Relaxed crystal structures

Ti2Si2O7 (C2/m), relaxed in r2SCAN:
{"group": "C2/m", "cell": {"a": 6.432, "b": 8.364, "c": 4.634, "beta": 102.98}, "sites": [["Ti", "4g", 0, 0.3095, 0], ["Si", "4i", 0.2257, 0, 0.4079], ["O", "2c", 0, 0, 0.5], ["O", "4i", 0.3967, 0, 0.7256], ["O", "8j", 0.2352, 0.1597, 0.208]]}
